Relaxed structures from a DFT study of W(CO)6 adsorbed on bare Si(100), with buckled dimers (p(2×2))

They can include metastable forms and reference structures, such as a clean host or a free molecule. Learned potentials proposed many of the starting structures, and made any amorphous part.

A slab (C6H16O6Si56W), relaxed in r2SCAN+rVV10 with the first 32 atoms held:
85
Lattice="10.8715 0 0 0 10.8715 0 0 0 30" pbc="T T F"
H 0.814 0.797 5.007
H 6.227 0.815 5
H 1.92 1.904 5.007
H 7.338 1.927 5
H 3.515 3.532 5.007
H 8.969 3.509 5
H 4.622 4.638 5.007
H 10.08 4.62 5
H 6.25 6.233 5.007
H 0.791 6.251 5
H 7.356 7.339 5.007
H 1.903 7.362 5
H 3.533 8.945 5
H 8.951 8.968 5.007
H 4.644 10.056 5
H 10.057 10.074 5.007
Si 0 0 5.929
Si 5.436 0 5.929
Si 2.718 2.718 5.929
Si 8.154 2.718 5.929
Si 0 5.436 5.929
Si 5.436 5.436 5.929
Si 2.718 8.154 5.929
Si 8.154 8.154 5.929
Si 4.077 1.359 7.287
Si 9.513 1.359 7.287
Si 1.359 4.077 7.287
Si 6.795 4.077 7.287
Si 4.077 6.795 7.287
Si 9.513 6.795 7.287
Si 1.359 9.513 7.287
Si 6.795 9.513 7.287
Si 8.149 0.007 8.649
Si 10.832 2.76 8.634
Si 8.163 5.424 8.64
Si 0.045 8.113 8.65
Si 5.397 8.184 8.636
Si 2.729 10.861 8.637
Si 5.474 2.683 8.65
Si 2.703 5.456 8.651
Si 1.334 1.373 9.894
Si 4.084 4.064 9.918
Si 6.772 6.802 9.911
Si 9.541 9.496 9.922
Si 6.82 1.345 10.094
Si 9.506 4.105 10.078
Si 1.379 6.786 10.116
Si 4.056 9.515 10.07
Si 0.012 0.004 11.249
Si 2.675 2.735 11.213
Si 5.408 5.46 11.249
Si 8.15 8.147 11.233
Si 8.207 2.7 11.484
Si 10.865 5.433 11.508
Si 2.719 8.185 11.519
Si 5.454 10.829 11.459
Si 3.977 1.373 12.637
Si 6.776 4.14 12.714
Si 9.71 1.388 12.787
Si 1.34 3.922 12.755
Si 4.228 6.838 12.773
Si 9.53 6.96 12.771
Si 6.818 9.374 12.759
Si 1.219 9.554 12.778
Si 7.46 6.217 13.524
Si 8.876 10.205 13.49
Si 4.861 3.243 13.704
Si 3.241 4.925 13.698
Si 2.058 0.639 13.776
Si 5.869 7.762 14.238
Si 10.434 8.621 14.211
Si 0.432 2.331 14.298
O 2.762 0.17 15.529
C 4.232 3.497 15.54
O 3.445 4.542 15.475
O 7.072 0.908 15.897
C 3.405 0.896 16.234
C 6.147 1.378 16.388
W 4.477 2.185 17.231
C 2.782 3.021 18.049
C 5.619 3.777 17.981
O 6.231 4.679 18.305
O 1.837 3.475 18.497
C 4.721 1.002 18.895
O 4.831 0.35 19.828

A slab (C6H16O6Si56W), relaxed in r2SCAN+rVV10 with the first 32 atoms held:
85
Lattice="10.8715 0 0 0 10.8715 0 0 0 30" pbc="T T F"
H 0.814 0.797 5.007
H 6.227 0.815 5
H 1.92 1.904 5.007
H 7.338 1.927 5
H 3.515 3.532 5.007
H 8.969 3.509 5
H 4.622 4.638 5.007
H 10.08 4.62 5
H 6.25 6.233 5.007
H 0.791 6.251 5
H 7.356 7.339 5.007
H 1.903 7.362 5
H 3.533 8.945 5
H 8.951 8.968 5.007
H 4.644 10.056 5
H 10.057 10.074 5.007
Si 0 0 5.929
Si 5.436 0 5.929
Si 2.718 2.718 5.929
Si 8.154 2.718 5.929
Si 0 5.436 5.929
Si 5.436 5.436 5.929
Si 2.718 8.154 5.929
Si 8.154 8.154 5.929
Si 4.077 1.359 7.287
Si 9.513 1.359 7.287
Si 1.359 4.077 7.287
Si 6.795 4.077 7.287
Si 4.077 6.795 7.287
Si 9.513 6.795 7.287
Si 1.359 9.513 7.287
Si 6.795 9.513 7.287
Si 8.144 0.008 8.637
Si 5.475 2.685 8.641
Si 10.827 2.763 8.644
Si 2.71 5.447 8.637
Si 8.168 5.422 8.649
Si 0.033 8.115 8.642
Si 5.399 8.191 8.65
Si 2.727 10.863 8.648
Si 1.335 1.382 9.908
Si 4.094 4.067 9.912
Si 6.781 6.808 9.921
Si 9.521 9.495 9.913
Si 6.817 1.341 10.073
Si 9.497 4.092 10.107
Si 1.376 6.772 10.073
Si 4.06 9.53 10.097
Si 10.87 0 11.235
Si 2.717 2.719 11.235
Si 5.458 5.41 11.245
Si 8.179 8.13 11.247
Si 5.428 0.029 11.483
Si 8.155 2.688 11.496
Si 0.028 5.435 11.497
Si 2.688 8.162 11.482
Si 6.657 4.04 12.739
Si 4.122 6.741 12.732
Si 9.548 6.931 12.742
Si 6.849 9.469 12.735
Si 9.674 1.368 12.775
Si 4.077 1.512 12.764
Si 1.35 3.916 12.774
Si 1.206 9.512 12.765
Si 2.02 0.698 13.491
Si 3.422 4.662 13.502
Si 8.929 10.168 13.504
Si 7.733 5.853 13.751
Si 6.091 7.498 13.756
Si 0.451 2.268 14.232
Si 5.019 3.138 14.222
Si 10.453 8.568 14.224
O 6.319 7.255 15.487
C 7.261 6.298 15.595
O 8.043 2.534 16.049
O 0.126 5.563 16.168
C 8.006 3.58 16.524
C 9.937 5.555 16.609
W 8.035 5.447 17.344
C 6.091 5.296 17.988
C 8.114 7.352 18.108
O 4.995 5.227 18.303
O 8.146 8.425 18.499
C 8.74 4.656 19.115
O 9.1 4.245 20.12

A slab (C6H16O6Si56W), relaxed in r2SCAN+rVV10 with the first 32 atoms held:
85
Lattice="10.8715 0 0 0 10.8715 0 0 0 30" pbc="T T F"
H 0.814 0.797 5.007
H 6.227 0.815 5
H 1.92 1.904 5.007
H 7.338 1.927 5
H 3.515 3.532 5.007
H 8.969 3.509 5
H 4.622 4.638 5.007
H 10.08 4.62 5
H 6.25 6.233 5.007
H 0.791 6.251 5
H 7.356 7.339 5.007
H 1.903 7.362 5
H 3.533 8.945 5
H 8.951 8.968 5.007
H 4.644 10.056 5
H 10.057 10.074 5.007
Si 0 0 5.929
Si 5.436 0 5.929
Si 2.718 2.718 5.929
Si 8.154 2.718 5.929
Si 0 5.436 5.929
Si 5.436 5.436 5.929
Si 2.718 8.154 5.929
Si 8.154 8.154 5.929
Si 4.077 1.359 7.287
Si 9.513 1.359 7.287
Si 1.359 4.077 7.287
Si 6.795 4.077 7.287
Si 4.077 6.795 7.287
Si 9.513 6.795 7.287
Si 1.359 9.513 7.287
Si 6.795 9.513 7.287
Si 8.147 0.01 8.641
Si 5.474 2.676 8.636
Si 10.833 2.755 8.649
Si 2.708 5.445 8.638
Si 8.16 5.428 8.647
Si 0.041 8.121 8.637
Si 5.39 8.198 8.647
Si 2.732 10.856 8.651
Si 1.344 1.371 9.919
Si 4.094 4.055 9.901
Si 6.769 6.816 9.912
Si 9.536 9.5 9.912
Si 6.805 1.333 10.077
Si 9.492 4.095 10.095
Si 1.385 6.79 10.072
Si 4.06 9.528 10.113
Si 2.752 2.692 11.228
Si 5.431 5.428 11.238
Si 8.157 8.154 11.233
Si 0.025 10.844 11.249
Si 5.453 0.002 11.51
Si 8.112 2.732 11.481
Si 10.858 5.48 11.468
Si 2.717 8.133 11.512
Si 9.547 1.305 12.716
Si 1.432 4.053 12.676
Si 4.096 1.499 12.761
Si 6.626 4.069 12.776
Si 4.24 6.797 12.777
Si 9.504 6.944 12.767
Si 6.793 9.351 12.772
Si 1.222 9.485 12.773
Si 3.485 4.736 13.542
Si 7.453 6.118 13.509
Si 8.862 10.102 13.522
Si 2.205 0.511 13.737
Si 0.573 2.176 13.755
Si 5.887 7.705 14.235
Si 10.453 8.561 14.239
Si 5.02 3.118 14.261
O 1.977 0.818 15.483
C 1.109 1.82 15.608
O 9.01 4.152 15.763
O 2.338 5.292 16.198
C 9.883 3.691 16.36
C 1.715 4.433 16.647
W 0.589 2.889 17.344
C 10.318 1.284 17.962
C 2.233 2.044 18.241
O 9.691 0.381 18.268
O 3.155 1.573 18.724
C 0.119 3.951 19.048
O 10.749 4.525 20.008

A slab (C6H16O6Si56W), relaxed in r2SCAN+rVV10 with the first 32 atoms held:
85
Lattice="10.8715 0 0 0 10.8715 0 0 0 30" pbc="T T F"
H 0.814 0.797 5.007
H 6.227 0.815 5
H 1.92 1.904 5.007
H 7.338 1.927 5
H 3.515 3.532 5.007
H 8.969 3.509 5
H 4.622 4.638 5.007
H 10.08 4.62 5
H 6.25 6.233 5.007
H 0.791 6.251 5
H 7.356 7.339 5.007
H 1.903 7.362 5
H 3.533 8.945 5
H 8.951 8.968 5.007
H 4.644 10.056 5
H 10.057 10.074 5.007
Si 0 0 5.929
Si 5.436 0 5.929
Si 2.718 2.718 5.929
Si 8.154 2.718 5.929
Si 0 5.436 5.929
Si 5.436 5.436 5.929
Si 2.718 8.154 5.929
Si 8.154 8.154 5.929
Si 4.077 1.359 7.287
Si 9.513 1.359 7.287
Si 1.359 4.077 7.287
Si 6.795 4.077 7.287
Si 4.077 6.795 7.287
Si 9.513 6.795 7.287
Si 1.359 9.513 7.287
Si 6.795 9.513 7.287
Si 8.145 0.009 8.646
Si 5.485 2.67 8.642
Si 10.823 2.766 8.642
Si 2.709 5.447 8.643
Si 8.164 5.427 8.645
Si 0.046 8.108 8.643
Si 5.39 8.2 8.643
Si 2.727 10.861 8.643
Si 1.334 1.381 9.895
Si 4.103 4.055 9.895
Si 6.774 6.819 9.903
Si 9.534 9.489 9.904
Si 6.819 1.337 10.102
Si 9.489 4.099 10.102
Si 1.38 6.772 10.1
Si 4.057 9.535 10.1
Si 10.87 0.001 11.226
Si 2.718 2.718 11.211
Si 5.438 5.435 11.226
Si 8.154 8.154 11.235
Si 5.435 0.002 11.508
Si 8.154 2.718 11.513
Si 0.001 5.434 11.509
Si 2.718 8.154 11.504
Si 4.072 1.518 12.746
Si 1.364 3.918 12.746
Si 9.672 1.366 12.768
Si 6.637 4.071 12.767
Si 4.226 6.792 12.752
Si 9.515 6.941 12.768
Si 6.793 9.367 12.767
Si 1.21 9.516 12.752
Si 2.022 0.703 13.489
Si 3.415 4.733 13.488
Si 7.453 6.129 13.499
Si 8.855 10.179 13.498
Si 0.453 2.282 14.231
Si 4.983 3.155 14.23
Si 5.877 7.704 14.213
Si 10.431 8.605 14.213
O 1.99 5.971 15.796
O 3.434 10.347 15.799
C 2.242 6.776 16.574
C 3.181 9.542 16.576
C 4.641 7.455 18.028
W 2.712 8.158 17.997
C 0.782 8.86 18.034
O 5.708 7.054 18.081
O 10.586 9.259 18.089
C 2.212 6.796 19.449
C 3.216 9.515 19.453
O 1.928 6.041 20.257
O 3.503 10.267 20.262

A slab (C6H16O6Si56W), relaxed in r2SCAN+rVV10 with the first 32 atoms held:
85
Lattice="10.8715 0 0 0 10.8715 0 0 0 30" pbc="T T F"
H 0.814 0.797 5.007
H 6.227 0.815 5
H 1.92 1.904 5.007
H 7.338 1.927 5
H 3.515 3.532 5.007
H 8.969 3.509 5
H 4.622 4.638 5.007
H 10.08 4.62 5
H 6.25 6.233 5.007
H 0.791 6.251 5
H 7.356 7.339 5.007
H 1.903 7.362 5
H 3.533 8.945 5
H 8.951 8.968 5.007
H 4.644 10.056 5
H 10.057 10.074 5.007
Si 0 0 5.929
Si 5.436 0 5.929
Si 2.718 2.718 5.929
Si 8.154 2.718 5.929
Si 0 5.436 5.929
Si 5.436 5.436 5.929
Si 2.718 8.154 5.929
Si 8.154 8.154 5.929
Si 4.077 1.359 7.287
Si 9.513 1.359 7.287
Si 1.359 4.077 7.287
Si 6.795 4.077 7.287
Si 4.077 6.795 7.287
Si 9.513 6.795 7.287
Si 1.359 9.513 7.287
Si 6.795 9.513 7.287
Si 8.149 0.005 8.648
Si 5.482 2.672 8.637
Si 10.835 2.758 8.647
Si 8.169 5.422 8.646
Si 2.693 5.46 8.633
Si 0.041 8.113 8.645
Si 5.396 8.191 8.647
Si 2.732 10.856 8.646
Si 1.336 1.363 9.912
Si 4.086 4.068 9.867
Si 6.791 6.817 9.912
Si 9.536 9.489 9.919
Si 6.816 1.338 10.093
Si 9.505 4.102 10.1
Si 1.372 6.781 10.102
Si 4.052 9.52 10.1
Si 2.716 2.738 11.189
Si 5.416 5.437 11.19
Si 10.869 0.002 11.252
Si 8.152 8.155 11.252
Si 8.17 2.71 11.491
Si 10.863 5.459 11.522
Si 2.694 8.162 11.522
Si 5.444 10.855 11.49
Si 4.03 1.477 12.684
Si 1.358 3.902 12.716
Si 6.676 4.122 12.687
Si 4.251 6.795 12.717
Si 9.653 1.335 12.751
Si 9.528 6.981 12.805
Si 6.818 9.372 12.75
Si 1.172 9.497 12.804
Si 1.979 0.692 13.485
Si 7.461 6.174 13.487
Si 3.335 4.818 13.707
Si 8.728 10.296 13.776
Si 5.04 3.11 14.092
Si 0.432 2.289 14.198
Si 5.864 7.722 14.198
Si 10.397 8.628 14.307
C 2.63 5.522 15.264
O 8.069 0.083 15.429
C 7.238 0.909 15.706
O 3.598 0.073 16.032
O 8.051 4.554 16.055
O 2.104 6.046 16.126
C 4.451 0.821 16.21
C 7.308 3.696 16.225
W 5.945 2.192 16.395
C 4.613 3.503 17.32
O 3.891 4.21 17.848
C 6.511 1.617 18.233
O 6.839 1.284 19.279
